Relaxed crystal structures

Y2TiAl3 (R-3m), relaxed in r2SCAN:
{"group": "R-3m", "cell": {"a": 5.674, "c": 13.544}, "sites": [["Y", "6c", 0, 0, 0.372], ["Al", "9d", 0.5, 0, 0.5], ["Ti", "3a", 0, 0, 0]]}

Y2TiAl3 (R-3m), relaxed in PBEsol:
{"group": "R-3m", "cell": {"a": 5.621, "c": 13.429}, "sites": [["Y", "6c", 0, 0, 0.3723], ["Al", "9d", 0.5, 0, 0.5], ["Ti", "3a", 0, 0, 0]]}

Mg2CuAl3 (R-3m), relaxed in r2SCAN:
{"group": "R-3m", "cell": {"a": 5.357, "c": 12.259}, "sites": [["Mg", "6c", 0, 0, 0.3748], ["Al", "9d", 0.5, 0, 0.5], ["Cu", "3a", 0, 0, 0]]}

Sr2MgAl3 (R-3m), relaxed in r2SCAN:
{"group": "R-3m", "cell": {"a": 5.995, "c": 14.518}, "sites": [["Sr", "6c", 0, 0, 0.3784], ["Al", "9d", 0.5, 0, 0.5], ["Mg", "3a", 0, 0, 0]]}

Sr2CaAl3 (R-3m), relaxed in r2SCAN:
{"group": "R-3m", "cell": {"a": 6.179, "c": 15.449}, "sites": [["Sr", "6c", 0, 0, 0.3825], ["Al", "9d", 0.5, 0, 0.5], ["Ca", "3a", 0, 0, 0]]}

Y2MgAl3 (R-3m), relaxed in r2SCAN:
{"group": "R-3m", "cell": {"a": 5.682, "c": 13.747}, "sites": [["Y", "6c", 0, 0, 0.3773], ["Al", "9d", 0.5, 0, 0.5], ["Mg", "3a", 0, 0, 0]]}

Sr2CdAl3 (R-3m), relaxed in r2SCAN:
{"group": "R-3m", "cell": {"a": 5.908, "c": 14.569}, "sites": [["Sr", "6c", 0, 0, 0.3772], ["Al", "9d", 0.5, 0, 0.5], ["Cd", "3a", 0, 0, 0]]}
